Relaxed surfaces of CoVW2B3 (Cmcm)

Miller indices refer to the conventional cell with roughly a = 3.1 Å, b = 8.3 Å, c = 10.7 Å. A slab's termination, or an adsorbate's site, needn't be the most stable one. Unless it was free, the lattice is the bulk crystal's, which may come from another functional.

A (130) slab (30 B, 10 Co, 10 V and 20 W atoms), relaxed in r2SCAN:
70
Lattice="6.2675 0 0 0 10.5967 0 0 0 24.0767" pbc="T T F"
B 3.241 1.016 7.427
B 3.241 4.282 7.427
B 3.796 2.649 7.602
B 5.478 7.948 7.719
W 5.466 1.175 7.776
W 5.466 4.124 7.776
Co 1.527 0.045 7.908
Co 1.527 5.254 7.908
V 1.617 2.649 7.997
B 6.132 6.417 8.032
B 6.132 9.478 8.032
V 1.495 7.948 8.071
W 3.848 6.423 8.175
W 3.848 9.472 8.175
B 0.878 1.142 9.468
B 0.878 4.156 9.468
W 3.186 1.169 9.723
W 3.186 4.129 9.723
B 3.204 7.948 9.73
Co 5.54 5.319 9.909
Co 5.54 10.576 9.909
V 5.486 2.649 9.961
V 5.48 7.948 9.992
B 1.532 2.649 10.238
W 1.554 6.426 10.22
W 1.554 9.469 10.22
B 3.878 6.417 10.46
B 3.878 9.478 10.46
B 4.788 1.107 11.501
B 4.788 4.191 11.501
W 0.827 1.128 11.783
W 0.827 4.17 11.783
B 0.844 7.948 11.784
Co 3.149 0 12.038
Co 3.149 5.298 12.038
V 3.145 7.948 12.016
V 3.152 2.649 12.061
B 5.454 2.649 12.292
W 5.471 6.426 12.294
W 5.471 9.469 12.294
B 1.509 6.406 12.576
B 1.509 9.489 12.576
B 2.419 1.118 13.617
B 2.419 4.18 13.617
B 4.765 7.948 13.838
W 4.743 1.127 13.856
W 4.743 4.171 13.856
V 0.817 2.649 14.084
V 0.811 7.948 14.116
Co 0.757 0.02 14.168
Co 0.757 5.278 14.168
B 3.094 2.649 14.347
W 3.111 6.468 14.353
W 3.111 9.428 14.353
B 5.419 6.441 14.609
B 5.419 9.454 14.609
W 2.449 1.125 15.901
W 2.449 4.173 15.901
B 0.165 1.119 16.045
V 4.802 2.649 16.006
B 0.165 4.179 16.045
V 4.68 7.948 16.079
Co 4.77 5.343 16.169
Co 4.77 10.552 16.169
W 0.831 6.473 16.3
W 0.831 9.422 16.3
B 0.819 2.649 16.358
B 2.501 7.948 16.475
B 3.056 6.315 16.65
B 3.056 9.581 16.65

A (010) slab (18 B, 6 Co, 6 V and 12 W atoms), relaxed in r2SCAN with the first 14 atoms held:
42
Lattice="3.1313 0 0 0 10.5967 0 0 0 26.1709" pbc="T T F"
B 1.566 1.134 11.52
B 1.566 4.165 11.52
Co 0 0 12.207
V 0 2.649 12.195
Co 0 5.298 12.207
V 0 7.948 12.218
B 1.566 6.432 12.894
B 1.566 9.463 12.894
W 1.566 1.133 13.945
W 1.566 4.165 13.945
B 1.566 7.948 13.912
W 0 6.431 14.618
W 0 9.464 14.618
B 0 2.649 14.651
B 0 1.197 7.55
B 0 4.102 7.55
Co 1.566 0.043 7.971
V 1.566 2.649 8.047
Co 1.566 5.256 7.971
V 1.566 7.948 8.243
B 0 6.452 8.711
B 0 9.443 8.711
W 0 1.105 9.8
W 0 4.193 9.8
B 0 7.948 9.798
W 1.566 6.418 10.445
W 1.566 9.477 10.445
B 1.566 2.649 10.484
B 0 1.134 15.697
B 0 4.165 15.697
V 1.566 2.649 16.275
Co 1.566 0.015 16.372
Co 1.566 5.284 16.372
V 1.566 7.948 16.358
B 0 6.453 17.067
B 0 9.442 17.067
W 0 1.142 18.13
W 0 4.156 18.13
B 0 7.948 18.126
B 1.566 2.649 18.532
W 1.566 6.4 18.674
W 1.566 9.496 18.674

A (113) slab (30 B, 10 Co, 10 V and 20 W atoms), relaxed in r2SCAN with the first 23 atoms held:
70
Lattice="4.4353 0 0 -1.1193 13.7673 0 0 0 25.798" pbc="T T F"
B 3.392 7.437 10.853
W 0.031 12.226 11.003
V 3.341 0.166 11.319
B 0.09 2.116 11.343
B 2.301 11.68 11.663
Co 1.105 10.027 11.88
B -0.09 8.374 12.097
B 3.24 4.17 12.417
V -0.011 6.12 12.441
W 2.179 7.828 12.757
W 1.151 0.792 12.939
B 3.253 12.617 12.907
Co 3.33 2.208 13.008
W 1.074 3.623 13.076
B 2.287 5.566 13.108
W 3.361 10.355 13.258
B 3.42 0.245 13.598
V 1.116 12.063 13.574
B 1.195 9.809 13.918
Co 0 8.156 14.135
B 3.24 6.503 14.352
B 2.135 2.3 14.672
V 3.319 4.25 14.696
Co 3.298 13.656 7.442
B 2.075 12.073 7.666
B 1.071 7.879 8.005
V 2.2 9.862 8.071
W -0.064 11.577 8.298
B 2.24 2.529 8.397
B 0.062 9.293 8.38
Co 1.064 5.943 8.49
W 3.327 4.529 8.597
W 3.258 7.354 8.613
B 1.157 3.874 8.712
W 2.285 0.31 8.773
V 0.003 2.018 9.091
B -1.026 13.547 9.41
Co 2.209 11.869 9.69
B 0.978 10.226 9.843
B -0.061 6.049 10.163
V 1.103 7.979 10.231
W 3.282 9.678 10.479
B 1.059 0.72 10.65
W 2.245 2.672 10.702
Co 0.037 4.086 10.727
W 2.184 5.478 10.803
W 1.085 5.961 15.026
B 2.145 10.749 15.169
W 3.358 12.707 15.213
Co 2.191 0.338 15.289
W -0.02 1.738 15.308
B 1.176 3.702 15.374
W 2.266 8.504 15.533
V 0.004 10.201 15.788
B 1.168 12.141 15.854
B 0.13 7.949 16.179
Co 3.33 6.289 16.337
B 2.118 4.619 16.733
V 2.216 2.401 16.906
W -0.05 4.112 17.201
B 1.067 0.548 17.353
W 2.289 10.835 17.407
W 2.208 13.661 17.423
Co 0.043 12.248 17.527
B -0.016 1.905 17.599
B 1.055 8.898 17.636
W 1.181 6.623 17.702
V 3.339 8.326 17.956
B 0.048 10.314 18.012
B 3.537 6.206 18.313

A (131) slab (36 B, 12 Co, 12 V and 24 W atoms), relaxed in r2SCAN with the first 30 atoms held:
84
Lattice="6.2675 0 0 2.3466 10.7977 0 0 0 26.6762" pbc="T T F"
Co 5.495 4.006 11.167
B 3.193 6.652 11.439
W 1.552 5.066 11.646
V 5.487 6.607 11.668
B 3.867 5.018 11.897
B 7.123 10.418 11.89
W 3.171 10.368 12.141
W 7.82 8.042 12.229
Co 5.495 9.205 12.185
B 4.777 2.595 12.472
B 3.867 7.992 12.479
V 3.156 1.006 12.702
W 0.824 2.547 12.723
B 5.451 0.961 12.93
Co 3.149 3.607 13.202
B 7.114 6.254 13.474
W 5.473 4.668 13.681
V 3.141 6.209 13.702
B 1.52 4.62 13.932
B 4.777 10.02 13.925
Co 3.149 8.807 14.219
W 7.092 9.97 14.176
W 5.473 7.644 14.263
B 2.43 2.197 14.507
B 7.788 7.594 14.514
V 0.81 0.608 14.737
W 4.745 2.149 14.758
B 3.104 0.563 14.965
Co 0.802 3.209 15.237
B 4.767 5.856 15.509
B 7.88 7.432 7.475
W 6.247 5.945 7.734
V 3.881 7.451 7.838
B 3.269 0.284 7.855
B 2.24 5.937 7.921
B 2.217 8.927 7.977
Co 3.902 10.045 8.128
W 5.499 0.375 8.22
W 6.217 8.861 8.205
B 3.841 1.842 8.338
B 3.275 3.427 8.46
V 1.627 1.797 8.723
W 5.499 3.312 8.746
Co 1.605 4.366 8.958
W 3.874 5.45 9.517
B 5.543 7.066 9.459
V 1.544 7.024 9.743
B 0.882 0.024 9.872
B 6.218 5.413 9.88
W 3.185 0.012 10.14
Co 7.88 9.608 10.112
W 3.892 8.463 10.197
B 0.867 3.02 10.424
B 6.218 8.431 10.442
V 5.488 1.412 10.655
W 3.169 2.915 10.705
B 1.53 1.367 10.914
W 3.125 4.289 15.724
V 7.086 5.803 15.761
B 5.421 4.185 15.99
B 2.426 9.596 15.963
W 4.76 9.555 16.212
W 3.122 7.217 16.262
Co 7.041 8.411 16.292
B 6.329 1.817 16.547
B 5.424 7.199 16.53
V 4.742 0.198 16.695
W 2.426 1.761 16.809
B 0.759 0.162 16.948
Co 4.68 2.841 17.505
W 7.049 3.922 17.678
V 4.703 5.436 17.69
B 2.452 5.443 17.886
B 3.015 3.835 18
W 7.068 6.856 18.182
W 2.454 9.172 18.204
Co 4.754 7.966 18.278
B 6.444 9.117 18.36
B 3.034 6.955 18.538
V 4.794 10.578 18.56
B 4.083 1.273 18.67
W 6.423 1.308 18.709
B 7.098 10.565 18.937
Co 2.467 2.323 19.166

A (113) slab (60 B, 20 Co, 20 V and 40 W atoms), relaxed in r2SCAN:
140
Lattice="8.8706 0 0 -1.1193 13.7673 0 0 0 26.015" pbc="T T F"
Co 7.712 13.661 7.44
B 2.035 11.971 7.718
B 6.48 12.091 7.686
B 1.059 7.88 8.004
B 5.504 7.873 8
V 2.203 9.85 8.071
V 6.625 9.868 8.066
W -0.068 11.587 8.302
W 4.361 11.556 8.319
B 2.244 2.521 8.405
B 6.667 2.516 8.392
B 0.06 9.299 8.393
B 4.485 9.283 8.366
Co 1.063 5.945 8.483
Co 5.498 5.936 8.482
B 5.59 3.867 8.635
W 3.333 4.523 8.58
W 7.761 4.531 8.59
W 3.253 7.352 8.605
W 7.69 7.354 8.608
B 1.16 3.878 8.714
W 2.255 0.317 8.804
W 6.717 0.294 8.787
V 0.006 2.02 9.09
V 4.44 2.018 9.089
B 3.407 13.578 9.264
B -1.038 13.536 9.409
Co 2.219 11.897 9.69
Co 6.624 11.852 9.718
B 0.984 10.235 9.85
B 5.395 10.218 9.831
B 4.374 6.049 10.152
B -0.059 6.05 10.155
V 1.103 7.979 10.234
V 5.537 7.988 10.225
W 3.274 9.68 10.484
W 7.714 9.677 10.483
B 1.044 0.724 10.65
B 5.472 0.722 10.634
W 2.239 2.68 10.702
W 6.675 2.674 10.696
Co 0.04 4.087 10.708
Co 4.476 4.083 10.708
W 2.186 5.477 10.796
W 6.621 5.476 10.795
B 3.396 7.435 10.842
B 7.833 7.434 10.844
W 0.023 12.222 10.996
W 4.446 12.23 10.988
V 3.331 0.183 11.29
V 7.767 0.19 11.296
B 0.079 2.13 11.338
B 4.512 2.122 11.331
B 2.3 11.685 11.688
B 6.739 11.69 11.704
Co 1.101 10.038 11.891
Co 5.539 10.051 11.88
B -0.094 8.379 12.103
B 4.343 8.384 12.097
B 3.263 4.159 12.389
B 7.695 4.157 12.382
V -0.007 6.111 12.425
V 4.424 6.119 12.421
W 6.611 7.826 12.748
W 2.177 7.822 12.754
W 1.144 0.793 12.933
W 5.579 0.795 12.927
B 3.24 12.624 12.915
B 7.677 12.625 12.918
Co 3.33 2.208 13.008
Co 7.765 2.208 13.008
W 1.081 3.621 13.088
W 5.516 3.623 13.082
B 2.301 5.559 13.1
B 6.734 5.558 13.097
W 3.363 10.361 13.261
W 7.8 10.357 13.267
B 3.397 0.257 13.626
B 7.835 0.259 13.633
V 1.117 12.064 13.594
V 5.548 12.072 13.59
B 1.197 9.799 13.918
B 5.634 9.804 13.912
Co 0.002 8.132 14.135
Co 4.439 8.145 14.124
B 3.241 6.498 14.327
B 7.672 6.493 14.311
B 2.147 2.294 14.684
B 6.581 2.286 14.677
V 3.329 4.233 14.725
V 7.763 4.226 14.719
W 1.095 5.953 15.027
W 5.517 5.961 15.019
B 2.145 10.748 15.173
B 6.578 10.749 15.171
W 3.354 12.706 15.219
W 7.791 12.707 15.22
Co 2.184 0.333 15.307
Co 6.62 0.329 15.307
W -0.015 1.742 15.319
W 4.421 1.736 15.313
B 1.188 3.694 15.381
B 5.616 3.692 15.365
W 2.267 8.503 15.531
W 6.698 8.506 15.532
V 0.003 10.195 15.79
V 4.438 10.204 15.781
B 1.166 12.134 15.863
B 5.6 12.133 15.86
B 4.557 7.948 16.165
B 0.145 7.965 16.184
Co 3.322 6.286 16.325
Co 7.787 6.331 16.297
B 6.578 4.647 16.606
B 2.134 4.605 16.751
V 2.22 2.398 16.926
V 6.654 2.396 16.925
W -0.058 4.121 17.228
W 4.405 4.098 17.211
B 5.5 0.538 17.301
B 1.07 0.549 17.38
W 2.288 10.831 17.41
W 6.722 10.829 17.407
W 2.207 13.66 17.435
W 6.65 13.652 17.425
Co 0.043 12.247 17.533
Co 4.477 12.238 17.532
B -0.007 1.899 17.623
B 4.416 1.894 17.61
B 1.055 8.9 17.649
B 5.481 8.884 17.622
W 1.18 6.627 17.696
W 5.609 6.596 17.713
V 3.337 8.333 17.944
V 7.786 8.315 17.949
B 0.037 10.31 18.015
B 4.482 10.303 18.011
B 7.931 6.092 18.329
B 3.506 6.212 18.297
Co 6.699 4.522 18.575

A (131) slab (72 B, 24 Co, 24 V and 48 W atoms), relaxed in r2SCAN:
168
Lattice="11.0497 0 0 -2.6621 12.2491 0 0 0 26.948" pbc="T T F"
Co 5.16 1.191 7.502
B 7.2 3.955 7.739
B 5.803 10.06 7.737
B 5.856 2.986 8.017
W 5.391 5.221 7.974
W 3.968 11.393 7.983
B 0.51 0.766 8.143
V 7.662 1.713 8.118
B -0.807 6.916 8.133
V 6.317 7.838 8.097
B 4.492 9.12 8.177
B 7.396 9.774 8.226
B 8.75 3.642 8.326
Co 10.214 2.233 8.402
Co 8.859 8.367 8.41
W -0.235 4.753 8.507
W 8.208 5.85 8.483
W -1.586 10.852 8.492
W 6.855 11.974 8.468
B 0.84 6.688 8.596
B 3.564 1.411 8.672
B 2.266 7.575 8.725
B 2.108 0.517 8.809
V 1.637 2.719 8.989
W 2.619 5.374 9.005
V 0.32 8.84 9.003
W 1.29 11.459 8.999
Co 4.168 3.252 9.153
Co 2.838 9.407 9.232
B 7.636 -0.001 9.729
B 6.308 6.12 9.722
W 4.376 7.407 9.762
W 5.713 1.285 9.865
V 6.748 3.873 9.978
V 5.415 10.024 10.004
B 4.833 5.091 10.112
B 3.507 11.234 10.143
B -0.232 3.059 10.157
B -1.566 9.176 10.159
W 0.236 0.809 10.417
Co 9.288 4.378 10.395
W -1.086 6.928 10.419
Co 7.949 10.49 10.373
W 8.654 1.912 10.469
W 7.32 8.026 10.472
B 2.705 3.701 10.673
B 7.775 5.739 10.714
B 1.355 9.824 10.707
B 6.455 11.876 10.714
W 3.09 1.427 10.948
V 0.776 4.968 10.934
V -0.563 11.108 10.924
W 1.749 7.56 10.97
B 1.225 2.71 11.192
B -0.116 8.833 11.198
Co 3.313 5.519 11.413
Co 1.979 11.641 11.43
B 6.739 2.205 11.712
B 5.388 8.318 11.685
W 4.828 3.467 11.877
V 5.842 6.066 11.922
W 3.495 9.588 11.896
V 4.521 12.197 11.934
B 3.93 7.323 12.127
B -2.476 11.397 12.141
B 5.267 1.196 12.163
B -1.137 5.276 12.152
W 10.378 3.019 12.439
Co 8.387 6.626 12.448
W 9.036 9.145 12.431
Co 9.725 0.499 12.455
W 7.748 4.1 12.512
W 6.413 10.22 12.509
B 0.448 12.047 12.748
B 8.188 1.831 12.761
B 1.786 5.921 12.757
B 6.846 7.953 12.752
V 1.215 1.048 12.983
W 2.237 3.654 13.005
V -0.112 7.166 12.975
W 0.896 9.779 13.006
B 0.332 4.918 13.226
B -1.006 11.045 13.216
Co 3.747 1.606 13.462
Co 2.422 7.729 13.486
B 5.837 4.417 13.722
B 4.513 10.54 13.732
W 3.932 5.681 13.943
W 2.612 11.805 13.942
V 6.282 2.169 13.973
V 4.955 8.287 13.965
B 10.373 1.382 14.196
B 4.383 3.415 14.191
B 9.031 7.504 14.187
B 3.059 9.537 14.2
W 9.471 5.235 14.436
W 8.144 11.365 14.439
W 8.183 0.19 14.517
Co 8.832 2.71 14.5
W 6.841 6.316 14.509
Co 7.494 8.837 14.493
B 2.24 2.012 14.821
B 7.306 4.059 14.796
B 0.903 8.14 14.785
B 5.983 10.188 14.807
V 0.327 3.269 15.026
V -1.014 9.387 15.014
W 1.342 5.869 15.071
W 0.012 11.996 15.052
B -0.57 7.13 15.236
B 0.782 1.017 15.263
Co 2.857 3.817 15.535
Co 1.528 9.944 15.518
B 6.285 0.503 15.75
B 4.944 6.625 15.756
W 4.421 1.776 15.978
V 5.393 4.367 16.014
W 3.079 7.908 16
V 4.07 10.477 16.024
B 9.444 3.596 16.234
B 8.102 9.709 16.234
B 2.153 11.76 16.241
B 3.464 5.635 16.275
W 9.899 1.31 16.476
W 7.256 2.408 16.529
W 8.565 7.423 16.479
W 5.934 8.527 16.531
Co 7.931 4.957 16.553
Co 6.608 11.094 16.575
B 7.735 0.159 16.789
B 1.337 4.245 16.836
B 6.401 6.276 16.791
B 0 10.35 16.805
V -1.908 11.561 16.944
V -0.579 5.462 16.97
W 0.457 8.05 17.083
W 1.793 1.928 17.186
B -0.139 3.216 17.226
B -1.467 9.336 17.22
Co 0.669 12.177 17.716
Co 2.001 6.083 17.795
V 5.849 0.495 17.945
W 3.55 3.961 17.943
W 2.217 10.125 17.949
V 4.533 6.617 17.959
B 4.061 8.819 18.139
B 3.903 1.76 18.223
B 2.605 7.924 18.276
B 5.329 2.647 18.352
W 6.404 4.583 18.441
Co 8.36 0.968 18.538
W 9.011 3.485 18.465
Co 7.005 7.102 18.546
W 7.702 9.61 18.48
W 5.093 10.733 18.456
B 8.469 5.694 18.622
B 7.161 11.811 18.722
B 1.677 0.215 18.771
B 6.976 2.42 18.815
V -1.492 7.622 18.83
B 5.659 8.57 18.805
V -0.148 1.497 18.851
B 0.313 6.35 18.931
W 0.778 4.114 18.974
W -0.461 10.191 18.965
B -1.031 5.38 19.209
B -2.296 11.525 19.211
Co 1.009 8.144 19.446
